Relaxed surfaces of Y7Co6Al5 (Pmn21)

Miller indices refer to the conventional cell with roughly a = 4.6 Å, b = 7.5 Å, c = 20.2 Å. A slab's termination, or an adsorbate's site, needn't be the most stable one. Unless it was free, the lattice is the bulk crystal's, which may come from another functional.

A (013) slab (30 Al, 36 Co and 42 Y atoms, net moment 2.5 μB), relaxed in r2SCAN with the first 36 atoms held:
108
Lattice="4.5883 0 0 0 30.1848 0 0 0 29.0153" pbc="T T F"
Y 2.294 18.754 12.735
Y 2.294 28.912 12.652
Al 2.294 2.002 12.826
Y 2.294 8.89 12.817
Al 2.294 12.072 12.94
Y 0 24.056 12.883
Y 0 14.168 12.966
Al 2.294 22.043 12.953
Y 0 4.034 13.07
Co 0 27.168 13.305
Co 0 17.096 13.363
Co 0 6.94 13.568
Al 2.294 5.964 13.948
Co 0 11.34 13.902
Co 0 1.359 13.951
Al 2.294 16.046 14.113
Co 0 21.565 14.064
Y 2.294 25.997 14.215
Al 0 19.213 14.73
Al 0 29.16 14.734
Co 2.294 3.586 14.785
Al 0 9.034 14.825
Co 2.294 13.704 14.769
Co 2.294 23.515 14.901
Co 2.294 7.98 15.419
Co 2.294 18.162 15.488
Y 2.294 0.886 15.641
Co 2.294 28.281 15.564
Y 2.294 10.736 15.771
Al 0 2.952 15.909
Y 2.294 21.078 15.858
Al 0 23.241 15.912
Y 0 12.924 16.03
Y 0 6.247 16.093
Y 0 16.532 16.139
Y 0 26.487 16.363
Y 2.294 3.379 7.838
Y 2.294 23.704 7.801
Y 0 8.723 7.936
Y 2.294 13.386 7.865
Y 0 18.436 7.966
Al 2.294 26.743 7.992
Y 0 28.833 8.004
Al 2.294 6.487 8.119
Al 2.294 16.422 8.058
Co 0 21.862 8.388
Co 0 1.546 8.503
Co 0 11.636 8.531
Co 0 5.692 8.76
Co 0 26.081 8.884
Al 2.294 0.493 8.958
Al 2.294 10.592 9.026
Co 0 15.929 8.994
Y 2.294 20.579 8.965
Co 2.294 8.278 9.706
Co 2.294 18.052 9.821
Al 0 23.754 9.81
Co 2.294 28.363 9.784
Al 0 3.517 9.87
Al 0 13.671 9.852
Co 2.294 2.466 10.414
Co 2.294 12.645 10.484
Co 2.294 22.789 10.545
Y 2.294 25.601 10.721
Al 0 27.664 10.846
Y 2.294 5.138 10.851
Y 2.294 15.508 10.917
Al 0 17.618 10.89
Y 0 7.33 10.95
Y 0 0.73 11.081
Y 0 10.939 11.135
Y 0 20.938 11.256
Y 2.294 4.136 17.604
Y 2.294 14.542 17.744
Y 2.294 24.284 17.672
Y 0 29.709 17.738
Al 2.294 7.53 17.882
Al 2.294 17.696 17.9
Al 2.294 27.667 17.948
Y 0 9.595 17.974
Y 0 19.781 18.004
Co 0 2.499 18.464
Co 0 12.529 18.549
Co 0 22.707 18.467
Al 2.294 11.526 18.805
Co 0 6.981 18.938
Co 0 17.126 19.114
Co 0 27.348 19.118
Al 2.294 21.577 19.298
Al 0 4.692 19.528
Y 2.294 1.176 19.617
Al 0 24.971 19.569
Al 0 14.667 19.737
Co 2.294 19.192 19.745
Co 2.294 9.18 19.776
Co 2.294 28.883 19.981
Co 2.294 13.533 20.17
Co 2.294 23.825 20.195
Co 2.294 3.679 20.286
Y 2.294 6.329 20.747
Al 0 8.547 20.748
Y 2.294 16.478 20.667
Al 0 29.204 20.74
Y 0 11.668 20.849
Y 2.294 26.578 20.848
Y 0 19.092 21.213
Y 0 22.666 21.257
Y 0 2.769 21.601

A (013) slab (30 Al, 36 Co and 42 Y atoms, net moment 0.9 μB), relaxed in r2SCAN with the first 45 atoms held:
108
Lattice="4.5883 0 0 0 30.1848 0 0 0 30.0833" pbc="T T F"
Y 2.294 0.886 11.931
Y 2.294 10.736 12.06
Y 2.294 21.078 12.147
Al 0 2.952 12.199
Al 0 23.241 12.201
Y 0 12.924 12.319
Y 0 6.247 12.382
Y 0 16.532 12.429
Y 0 26.487 12.652
Y 2.294 4.292 13.944
Y 2.294 24.319 14.027
Al 2.294 7.567 14.118
Y 2.294 14.454 14.109
Al 2.294 17.637 14.232
Al 2.294 27.608 14.245
Y 0 29.62 14.175
Y 0 19.733 14.258
Y 0 9.599 14.362
Co 0 2.548 14.597
Co 0 22.661 14.655
Co 0 12.505 14.86
Co 0 6.924 15.243
Al 2.294 11.529 15.24
Co 0 16.904 15.194
Al 2.294 21.611 15.405
Co 0 27.129 15.356
Y 2.294 1.377 15.507
Al 0 4.54 16.026
Al 0 24.777 16.022
Co 2.294 9.15 16.077
Al 0 14.598 16.117
Co 2.294 19.269 16.061
Co 2.294 29.08 16.193
Co 2.294 13.544 16.711
Co 2.294 23.727 16.78
Co 2.294 3.661 16.856
Y 2.294 6.45 16.933
Y 2.294 16.3 17.063
Y 2.294 26.643 17.15
Al 0 8.516 17.201
Al 0 28.806 17.204
Y 0 18.489 17.322
Y 0 11.812 17.385
Y 0 22.096 17.431
Y 0 1.867 17.655
Y 0 20.777 7.73
Y 2.294 8.874 9.125
Y 2.294 29.177 9.065
Y 2.294 18.766 9.174
Al 2.294 21.976 9.233
Y 0 24.044 9.243
Al 2.294 2.06 9.254
Y 0 4.154 9.335
Al 2.294 12.003 9.323
Y 0 14.222 9.254
Co 0 27.357 9.674
Co 0 7.057 9.813
Co 0 17.146 9.81
Co 0 11.258 10.091
Co 0 1.411 10.172
Al 2.294 6.003 10.281
Co 0 21.548 10.259
Al 2.294 16.038 10.413
Y 2.294 26.1 10.392
Co 2.294 13.712 11.01
Co 2.294 3.67 11.078
Al 0 19.259 11.078
Co 2.294 23.576 11.116
Al 0 29.248 11.09
Al 0 9.044 11.163
Co 2.294 8.002 11.709
Co 2.294 18.174 11.798
Co 2.294 28.315 11.835
Y 2.294 9.733 18.966
Y 2.294 20.1 19.032
Y 2.294 29.857 18.975
Y 0 5.133 19.099
Al 2.294 3.046 19.217
Al 2.294 13.086 19.161
Al 2.294 23.251 19.194
Y 0 15.138 19.26
Y 0 25.326 19.295
Co 0 8.082 19.687
Co 0 28.243 19.743
Co 0 18.079 19.832
Al 2.294 17.076 20.087
Co 0 2.646 20.348
Co 0 12.432 20.265
Co 0 22.671 20.405
Al 2.294 27.125 20.56
Al 0 0.303 20.895
Al 0 20.211 21.024
Co 2.294 24.745 21.045
Al 0 10.075 21.109
Co 2.294 14.738 21.058
Co 2.294 4.335 21.205
Y 2.294 6.844 21.192
Co 2.294 9.307 21.537
Co 2.294 19.079 21.453
Co 2.294 29.356 21.492
Al 0 4.424 22.002
Y 2.294 11.975 22
Al 0 14.101 22.016
Y 2.294 22.017 21.956
Y 2.294 1.964 22.107
Y 0 17.211 22.128
Y 0 24.609 22.512
Y 0 28.149 22.526

A (001) slab (10 Al, 12 Co and 14 Y atoms, net moment 0.1 μB), relaxed in r2SCAN with the first 20 atoms held:
36
Lattice="4.5883 0 0 0 7.4826 0 0 0 35.1725" pbc="T T F"
Al 0 3.295 12.261
Co 0 0.807 12.66
Co 2.294 3.021 13.528
Al 2.294 0.527 13.92
Y 0 5.846 14.322
Y 0 2.243 15.102
Al 2.294 4.27 15.704
Co 2.294 6.707 15.974
Co 0 4.369 16.909
Y 0 6.97 17.433
Y 2.294 1.821 17.74
Y 2.294 5.169 18.703
Al 0 3.271 19.137
Co 0 0.874 19.602
Co 2.294 2.884 20.284
Al 2.294 0.402 20.537
Y 0 5.862 21.174
Y 0 2.046 21.943
Al 2.294 4.188 22.351
Co 2.294 6.675 22.75
Y 0 5.9 7.817
Y 0 2.111 8.692
Al 2.294 4.193 9.03
Co 2.294 6.702 9.338
Co 0 4.526 10.113
Al 0 7.026 10.562
Y 2.294 1.638 11.1
Y 2.294 5.395 11.849
Co 0 4.49 23.612
Al 0 6.96 24.004
Y 2.294 1.594 24.369
Y 2.294 5.304 25.236
Al 0 3.236 25.726
Co 0 0.871 25.999
Co 2.294 2.772 26.712
Y 2.294 0.523 27.571

A (012) slab (20 Al, 24 Co and 28 Y atoms, net moment 1.8 μB), relaxed in r2SCAN with the first 33 atoms held:
72
Lattice="4.5883 0 0 0 25.1233 0 0 0 29.3857" pbc="T T F"
Co 0 9.158 12.004
Co 2.294 24.937 12.204
Al 2.294 7.979 12.53
Y 0 23.106 12.519
Al 2.294 14.087 12.587
Co 2.294 5.553 12.707
Y 0 16.073 12.919
Y 2.294 2.445 13.097
Co 0 13.397 13.581
Y 2.294 20.878 13.66
Y 0 4.538 13.787
Al 0 10.96 13.765
Co 0 19.039 13.953
Co 2.294 9.779 14.299
Al 2.294 24.053 14.482
Y 0 8.052 14.612
Y 2.294 17.711 14.611
Co 2.294 15.142 14.789
Y 0 0.873 15.126
Y 2.294 12.563 15.242
Co 0 23.199 15.457
Al 0 14.672 15.725
Al 0 20.707 15.75
Y 2.294 5.681 15.845
Co 0 3.621 16.193
Al 2.294 2.589 16.371
Co 2.294 19.68 16.388
Al 2.294 8.775 16.599
Co 2.294 0.091 16.718
Y 0 17.763 16.814
Y 0 10.824 17.042
Y 2.294 22.398 17.019
Co 0 7.866 17.396
Y 2.294 16.562 7.846
Y 2.294 13.209 8.116
Co 0 14.707 8.156
Al 2.294 19.551 8.662
Y 0 21.629 9.093
Co 0 18.779 9.436
Al 0 16.333 9.832
Y 2.294 1.191 9.864
Co 2.294 15.105 10.237
Co 0 24.389 10.157
Al 2.294 23.256 10.41
Al 2.294 4.225 10.688
Y 0 13.418 10.666
Co 2.294 20.813 10.733
Y 0 6.391 11.025
Y 2.294 17.903 11.095
Co 0 3.333 11.285
Al 0 19.934 11.649
Y 2.294 10.933 11.731
Al 0 0.949 11.881
Al 0 24.369 17.614
Y 2.294 15.348 17.679
Al 0 5.405 17.838
Co 2.294 4.259 18.097
Co 0 13.573 18.058
Y 0 2.31 18.364
Al 2.294 12.346 18.602
Al 2.294 18.595 18.572
Co 2.294 9.912 18.687
Y 2.294 7.029 19.01
Y 0 20.63 19.019
Co 0 17.916 19.561
Al 0 15.503 19.695
Y 0 9.408 20.036
Co 2.294 14.298 20.015
Y 0 12.848 20.732
Co 2.294 19.624 20.719
Y 2.294 16.943 21.143
Al 0 19.171 21.608

A (011) slab (20 Al, 24 Co and 28 Y atoms, net moment 0.2 μB), relaxed in r2SCAN with the first 25 atoms held:
72
Lattice="4.5883 0 0 0 21.5224 0 0 0 28.9829" pbc="T T F"
Y 2.294 4.971 12.186
Al 2.294 0.955 12.432
Co 2.294 7.573 12.472
Y 0 15.854 12.516
Co 2.294 17.701 12.725
Al 0 18.911 12.689
Co 0 11.549 12.757
Co 0 21.381 12.944
Y 2.294 10.09 13.018
Y 2.294 13.397 12.99
Al 0 6.861 13.24
Y 0 2.798 13.429
Y 2.294 19.978 14.317
Al 2.294 16.216 14.666
Co 2.294 1.549 14.81
Al 0 12.649 14.948
Co 0 5.206 15.143
Y 0 9.525 15.148
Al 2.294 3.928 15.318
Co 2.294 11.484 15.275
Y 2.294 6.966 15.357
Co 0 15.124 15.363
Y 0 0.273 15.564
Y 0 17.902 15.826
Y 2.294 13.918 16.639
Al 2.294 13.392 7.779
Y 0 7.267 8
Al 0 10.281 7.993
Al 2.294 1.694 8.131
Co 0 2.707 8.253
Y 0 19.094 8.359
Y 2.294 4.572 8.541
Co 2.294 8.975 8.456
Co 0 12.637 8.515
Co 2.294 20.899 8.605
Y 0 15.359 8.836
Y 2.294 11.35 9.794
Al 2.294 7.196 10.08
Y 0 0.681 10.155
Co 2.294 14.166 10.151
Al 0 3.797 10.395
Al 2.294 16.665 10.416
Co 2.294 2.581 10.486
Co 0 17.697 10.541
Co 0 6.246 10.704
Y 0 8.989 10.928
Al 0 13.091 10.869
Y 2.294 19.682 10.87
Al 2.294 9.812 17.086
Co 2.294 16.701 17.176
Y 0 3.42 17.256
Al 0 6.429 17.37
Co 2.294 5.186 17.463
Al 2.294 19.224 17.459
Co 0 20.224 17.653
Al 0 15.594 17.803
Y 2.294 0.804 17.908
Co 0 8.865 17.872
Y 0 11.691 17.941
Y 2.294 7.501 19.16
Al 2.294 3.575 19.252
Y 0 18.394 19.365
Co 2.294 10.028 19.464
Co 0 13.919 19.601
Co 2.294 20.331 19.703
Co 0 2.412 19.814
Y 2.294 15.564 19.815
Al 0 21.486 19.788
Al 0 9.615 20.2
Y 0 5 20.416
Y 2.294 12.156 20.531
Y 2.294 1.495 21.25
